Relaxed point defects in GeSi2ZnLi6Te2Se8 (P21)

Each is one defect in a periodic cell, named by the atoms that it adds and removes. Nearby atoms may have rearranged, and its site needn't be the most stable one. Unless it was free, the lattice is the bulk crystal's, which may come from another functional.

One interstitial Se atom (Ge4Li24Se33Si8Te8Zn4, charge -1, atomic moments summing to 0.6 μB), loosely relaxed in r2SCAN+rVV10:
81
Lattice="3.6051 6.6306 -10.3144 3.6051 -6.6306 -10.3144 -14.1127 0 0.1081" pbc="T T T"
Se 1.079 -0.051 -19.633
Se -6.35 0.046 -19.519
Te 4.277 0.012 -17.656
Ge -7.38 0.934 -17.606
Li -0.296 0.996 -17.642
Se -2.809 0.133 -17.355
Li -6.27 -2.825 -15.673
Te -6.241 -0.055 -15.483
Si -3.856 0.931 -15.481
Se -3.852 3.155 -15.528
Te 2.679 -3.264 -15.371
Si 0.323 -2.356 -15.394
Se 0.451 -0.125 -15.437
Li 2.791 0.599 -15.297
Te 3.068 3.371 -15.199
Te -8.121 -3.312 -13.701
Li -3.235 -2.552 -13.663
Se -3.104 -0.011 -13.593
Se -0.729 -3.174 -13.51
Li -0.726 0.879 -13.473
Li -2.967 4.151 -13.386
Se -0.444 3.443 -13.262
Ge 3.763 -2.242 -13.25
Se 4.009 0.065 -13.245
Ge 4.268 4.259 -13.078
Li -7.647 -0.265 -12.987
Te -7.507 3.078 -13.003
Se -5.463 -3.602 -12.627
Zn 0.437 -2.405 -11.511
Li 3.018 -5.685 -11.418
Li -4.033 -5.659 -11.296
Se 2.746 -3.152 -11.349
Se 0.468 0.079 -11.323
Li -4.027 0.764 -11.326
Se -4.161 3.293 -11.251
Zn 0.737 4.256 -11.313
Li 2.87 0.953 -11.232
Se 3.06 3.486 -11.213
Si -6.253 4.009 -10.967
Se -6.248 -0.44 -10.885
Si -5.982 -2.718 -10.605
Se -4.201 -3.629 -9.681
Si -0.496 -5.809 -9.497
Se -0.444 -3.518 -9.476
Se -7.782 -3.447 -9.455
Si -0.558 0.892 -9.472
Se -0.504 3.172 -9.465
Li -10.036 -2.39 -9.256
Se -9.801 0.098 -9.208
Se -2.64 0.157 -9.188
Se -7.314 3.17 -9.155
Li -2.877 4.048 -9.151
Zn -7.625 -5.862 -9.056
Li -9.637 4.144 -9.148
Zn -7.388 0.687 -9.001
Li -2.481 -2.256 -8.627
Li 0.731 -2.826 -7.389
Te 0.703 -0.003 -7.39
Se -11.123 3.246 -7.395
Li -6.169 -2.934 -7.342
Ge -10.952 0.939 -7.343
Li 0.611 3.835 -7.338
Se -10.999 -3.379 -7.169
Li -6.231 4.229 -7.169
Se -6.346 -0.198 -6.997
Se -3.972 3.294 -6.967
Li -3.887 0.727 -6.91
Se -3.657 -3.159 -6.613
Se -7.565 3.003 -5.504
Si -7.449 0.788 -5.26
Te -9.887 -0.038 -5.153
Li -9.822 -2.845 -5.07
Se -2.789 -0.074 -4.758
Li -0.436 0.588 -4.83
Si -2.926 -2.308 -4.71
Se -6.717 0.051 -3.266
Li -4.338 0.875 -3.076
Se 0.928 -0.062 -2.867
Li -10.795 0.827 -2.519
Se -2.989 0.091 -1.008
Se -9.858 -0.346 -0.488

Te in place of one Zn atom (Ge4Li24Se32Si8Te9Zn3, charge +4), relaxed in r2SCAN+rVV10:
80
Lattice="3.6051 6.6306 -10.3144 3.6051 -6.6306 -10.3144 -14.1127 0 0.1081" pbc="T T T"
Se -6.401 0.205 -19.754
Se 1.106 -0.025 -19.582
Te 4.391 -0.096 -17.848
Ge -7.343 0.979 -17.591
Li 0.167 1.102 -17.62
Se -2.028 -0.224 -16.715
Te -6.029 -0.243 -15.669
Li -6.317 -3.06 -15.565
Se -3.843 2.951 -15.643
Li 2.946 0.441 -15.461
Se -0.017 -0.31 -15.395
Te 3.048 3.264 -15.363
Te 2.884 -3.088 -15.346
Si 0.359 -2.665 -15.278
Si -3.689 0.787 -15.243
Se -0.472 3.358 -13.569
Li -2.984 3.999 -13.497
Se -0.615 -3.401 -13.405
Li -3.084 -2.568 -13.318
Se 4.145 0.078 -13.335
Se -3.218 -0.004 -13.243
Li -7.495 0.407 -13.176
Li -0.857 0.882 -13.236
Ge 4.105 4.298 -13.206
Te -7.639 -3.295 -13.112
Ge 4.036 -2.225 -13.146
Te -7.556 3.285 -13.039
Li 2.752 -5.608 -11.827
Zn 0.621 4.191 -11.573
Zn 0.6 -2.462 -11.48
Se 0.56 -0.007 -11.404
Li 2.886 1.022 -11.383
Li -3.774 -5.754 -11.291
Se 2.938 -3.168 -11.315
Se 2.968 3.553 -11.305
Se -4.305 -3.291 -11.151
Se -4.275 3.516 -11.173
Si -6.33 -2.429 -11.109
Li -4.182 0.947 -11.124
Se -6.485 -0.181 -10.917
Si -6.404 4.006 -10.899
Se -0.606 3.112 -9.739
Si -0.462 -5.799 -9.614
Se -0.5 -3.525 -9.569
Si -0.587 0.833 -9.634
Se -2.654 0.067 -9.338
Se -9.921 0.169 -9.285
Se -7.484 -3.129 -9.182
Li -2.781 -2.421 -9.237
Li -10.018 -2.329 -9.164
Li -9.842 4.149 -9.16
Li -2.842 4.084 -9.093
Se -7.456 3.366 -9.035
Te -7.598 -5.755 -8.936
Zn -7.628 0.834 -8.923
Li 0.519 3.698 -7.624
Li 0.691 -2.777 -7.503
Te 0.582 0.013 -7.482
Ge -11.093 0.96 -7.412
Se -11.207 3.275 -7.282
Se -11.015 -3.364 -7.133
Li -3.809 0.523 -7.065
Se -3.682 -3.137 -6.985
Li -6.05 -2.491 -6.976
Se -6.428 0.018 -6.993
Se -3.737 3.084 -6.927
Li -6.094 3.795 -6.95
Te -9.977 -0.051 -5.271
Si -7.57 0.833 -5.184
Li -9.746 -2.821 -5.086
Se -7.569 3.062 -5.137
Si -2.934 -2.375 -5.009
Li -0.567 0.671 -5.033
Se -2.858 -0.159 -4.874
Se -6.959 -0.14 -3.256
Li -4.528 0.624 -3.21
Se 0.762 -0.029 -3.046
Li -10.982 0.536 -2.772
Se -3.107 0.027 -1.16
Se -9.847 -0.191 -0.559

Te in place of one Zn atom (Ge4Li24Se32Si8Te9Zn3, charge +3, atomic moments summing to 0.6 μB), loosely relaxed in r2SCAN+rVV10:
80
Lattice="3.6051 6.6306 -10.3144 3.6051 -6.6306 -10.3144 -14.1127 0 0.1081" pbc="T T T"
Se -6.421 0.182 -19.671
Se 1.099 -0.045 -19.645
Te 4.318 -0.063 -17.798
Li 0.149 1.092 -17.692
Ge -7.38 0.983 -17.572
Se -2.042 -0.11 -16.799
Te -6.049 -0.175 -15.623
Li -6.327 -2.999 -15.467
Li 2.813 0.466 -15.453
Se -3.845 3.007 -15.528
Te 2.86 -3.159 -15.359
Se -0.015 -0.29 -15.447
Te 3.035 3.265 -15.358
Si 0.35 -2.635 -15.319
Si -3.685 0.824 -15.256
Se -0.458 3.36 -13.54
Se -0.625 -3.363 -13.435
Se 4.086 0.035 -13.371
Li -2.963 4.059 -13.411
Li -3.144 -2.629 -13.297
Se -3.169 -0.062 -13.303
Li -0.833 0.868 -13.281
Ge 4.007 -2.27 -13.157
Li -7.557 0.401 -13.155
Ge 4.138 4.273 -13.198
Te -7.557 3.209 -13.112
Te -7.668 -3.301 -13.017
Li 2.835 -5.654 -11.667
Zn 0.578 -2.461 -11.5
Zn 0.656 4.161 -11.546
Se 0.555 -0.003 -11.402
Li 2.895 0.977 -11.375
Li -3.872 -5.788 -11.326
Se 2.899 -3.179 -11.31
Se 2.998 3.499 -11.304
Li -4.111 0.801 -11.164
Se -4.208 3.298 -11.222
Se -4.409 -3.309 -11.096
Si -6.422 -2.387 -10.963
Si -6.311 3.939 -10.993
Se -6.457 -0.127 -10.943
Se -0.55 3.099 -9.685
Si -0.468 -5.815 -9.62
Se -0.538 -3.537 -9.605
Si -0.554 0.821 -9.606
Se -2.606 0.029 -9.305
Se -9.908 0.193 -9.261
Li -2.822 -2.46 -9.219
Li -10.048 -2.299 -9.178
Li -2.842 4.048 -9.167
Li -9.804 4.139 -9.158
Te -7.564 -5.656 -9.112
Se -7.407 3.35 -9.118
Se -7.562 -2.945 -9.02
Zn -7.589 0.859 -8.961
Li 0.569 3.751 -7.58
Li 0.633 -2.793 -7.518
Te 0.629 -0.003 -7.466
Ge -11.047 0.984 -7.371
Se -11.069 -3.346 -7.162
Se -11.159 3.3 -7.233
Li -3.821 0.576 -7.09
Se -3.709 -3.164 -6.954
Se -6.402 0.054 -7.008
Se -3.783 3.132 -6.963
Li -6.135 3.914 -7.006
Li -6.072 -2.458 -6.902
Te -9.917 -0.037 -5.231
Si -7.502 0.877 -5.184
Se -7.569 3.107 -5.174
Li -9.771 -2.812 -5.138
Si -2.945 -2.38 -4.998
Li -0.577 0.616 -5.029
Se -2.877 -0.161 -4.917
Se -6.807 -0.063 -3.275
Li -4.415 0.688 -3.18
Se 0.723 -0.045 -3.028
Li -11.028 0.522 -2.766
Se -3.05 0.008 -1.134
Se -9.794 -0.371 -0.742

Zn in place of one Te atom (Ge4Li24Se32Si8Te7Zn5, charge -4), loosely relaxed in r2SCAN+rVV10:
80
Lattice="3.6051 6.6306 -10.3144 3.6051 -6.6306 -10.3144 -14.1127 0 0.1081" pbc="T T T"
Se -6.027 -0.072 -19.81
Se 0.936 -0.037 -19.636
Zn -3.808 0.734 -19.236
Te 4.459 0.207 -17.965
Li -0.232 0.721 -17.441
Se -2.711 -0.075 -17.249
Li -6.489 -2.794 -15.45
Te -6.242 -0.005 -15.549
Li 3.149 0.545 -15.508
Si 0.743 -2.469 -15.392
Se 0.812 -0.219 -15.384
Si -3.85 0.744 -15.42
Li -6.247 2.739 -15.361
Se -3.844 2.994 -15.43
Li -0.592 0.724 -13.573
Se -0.419 3.319 -13.585
Se -0.284 -3.273 -13.488
Se -2.949 -0.123 -13.548
Li -3.01 -2.693 -13.412
Se 4.347 0.134 -13.447
Li -2.978 4.06 -13.338
Ge 4.099 4.303 -13.288
Li -7.391 0.437 -13.062
Ge 3.777 -2.176 -12.995
Te -7.564 3.329 -12.959
Te -7.783 -3.417 -12.947
Li 2.966 0.96 -11.56
Zn 0.617 4.217 -11.578
Li -3.942 -5.853 -11.396
Li 2.831 -5.823 -11.377
Se 0.558 -0.047 -11.434
Li -4.083 0.697 -11.44
Se 2.944 3.501 -11.395
Zn 0.735 -2.58 -11.337
Se -4.34 -3.332 -11.185
Se -4.291 3.249 -11.209
Si -6.44 -2.587 -10.957
Se -6.372 -0.289 -10.882
Si -6.324 4.115 -10.878
Se 2.784 -3.507 -10.331
Se -0.623 3.125 -9.75
Si -0.623 -5.794 -9.581
Se -0.817 -3.511 -9.634
Si -0.576 0.824 -9.649
Se -2.689 0.091 -9.419
Se -9.937 0.32 -9.318
Li -3.031 -2.419 -9.193
Li -2.93 4.045 -9.151
Li -9.775 4.082 -9.21
Se -7.429 -3.373 -9.046
Zn -7.592 0.789 -9.002
Se -7.359 3.299 -9.041
Li -9.787 -2.136 -8.697
Li 1.312 -2.627 -8.276
Ge -10.824 -5.078 -8.014
Li 0.551 4.038 -7.703
Te 0.617 0.005 -7.623
Se -11.226 3.44 -7.337
Li -3.923 0.779 -7.193
Ge -11.016 1.091 -7.239
Se -3.792 -3.35 -6.964
Li -6.185 -2.54 -6.979
Se -6.429 0.008 -7.005
Se -3.892 3.315 -6.893
Li -6.319 3.984 -6.794
Se -10.963 -2.309 -6.404
Zn -9.769 -0.407 -5.726
Te -0.521 -3.259 -5.2
Li -0.629 0.586 -5.239
Te -0.484 3.344 -5.218
Si -2.953 -2.443 -5.094
Se -2.945 -0.206 -5.094
Si -7.727 0.611 -5.125
Se -7.799 2.898 -5.085
Se -6.624 -0.072 -3.257
Li -4.315 0.833 -3.302
Se 0.584 -0.011 -3.164
Li -11.973 0.789 -1.339
Se -3.195 0.041 -1.157
Se -9.799 -0.239 -0.567

Si in place of one Te atom (Ge4Li24Se32Si9Te7Zn4, charge -1, atomic moments summing to 0.4 μB), loosely relaxed in r2SCAN+rVV10:
80
Lattice="3.6051 6.6306 -10.3144 3.6051 -6.6306 -10.3144 -14.1127 0 0.1081" pbc="T T T"
Se 0.961 0.054 -19.619
Se -6.278 0.16 -19.545
Te 4.256 -0.034 -17.784
Ge -7.44 0.984 -17.673
Li -0.263 0.766 -17.417
Se -2.804 0.042 -17.325
Li -6.306 -2.842 -15.554
Te -6.318 -0.03 -15.527
Si -3.9 0.892 -15.509
Se -3.995 3.123 -15.538
Si 0.606 -2.474 -15.337
Se 0.682 -0.241 -15.315
Li 3.005 0.467 -15.34
Te 2.995 3.247 -15.299
Se -3.142 0.01 -13.598
Se -0.477 -3.285 -13.497
Li -0.715 0.756 -13.487
Se -0.513 3.345 -13.5
Li -3.01 -2.538 -13.398
Li -3.043 4.093 -13.42
Se 4.242 -0.098 -13.311
Ge 4.125 -2.416 -13.193
Te -7.532 -3.362 -13.064
Te -7.56 3.28 -13.063
Ge 4.106 4.246 -13.15
Li -7.489 0.472 -12.992
Zn 0.656 -2.433 -11.498
Zn 0.619 4.158 -11.488
Li -4.045 -5.83 -11.352
Li 2.882 -5.75 -11.38
Se 0.529 0.017 -11.389
Li 2.918 0.854 -11.387
Se 2.983 -3.211 -11.303
Li -3.987 0.806 -11.297
Se 2.961 3.429 -11.278
Se -4.251 -3.28 -11.198
Se -4.262 3.363 -11.212
Si -6.322 -2.497 -10.94
Se -6.326 -0.211 -10.892
Si -6.335 4.127 -10.94
Si -0.571 -5.797 -9.573
Se -0.531 -3.51 -9.596
Se -0.567 3.103 -9.633
Si -0.445 0.78 -9.441
Se -9.872 0.133 -9.254
Se -2.59 0.053 -9.303
Li -2.844 -2.459 -9.162
Li -9.815 -2.393 -9.16
Li -2.846 4.12 -9.171
Li -9.804 4.231 -9.164
Se -7.415 -3.293 -9.121
Se -7.42 3.328 -9.127
Zn -7.541 -5.773 -9.008
Zn -7.568 0.832 -9.002
Li 0.623 3.786 -7.558
Si 0.671 0.039 -7.514
Li 0.517 -2.653 -7.437
Ge -11.209 0.931 -7.444
Se -11.19 -3.329 -7.261
Se -11.11 3.28 -7.289
Li -3.815 0.731 -7.128
Li -6.172 -2.506 -7.009
Se -6.396 0.062 -7.007
Li -6.181 4.087 -7.005
Se -3.773 -3.321 -6.922
Se -3.779 3.288 -6.93
Te -9.953 0.006 -5.262
Li -9.925 -2.75 -5.227
Si -7.544 0.883 -5.205
Se -7.573 3.122 -5.186
Li -0.506 0.25 -5.141
Si -3.027 -2.443 -5.001
Se -2.91 -0.217 -4.971
Te -0.586 3.189 -5.028
Se -6.761 -0.001 -3.295
Li -4.359 0.779 -3.205
Se 0.612 -0.071 -2.959
Li -11.088 0.447 -2.742
Se -3.112 0.019 -1.088
Se -9.972 -0.213 -0.595
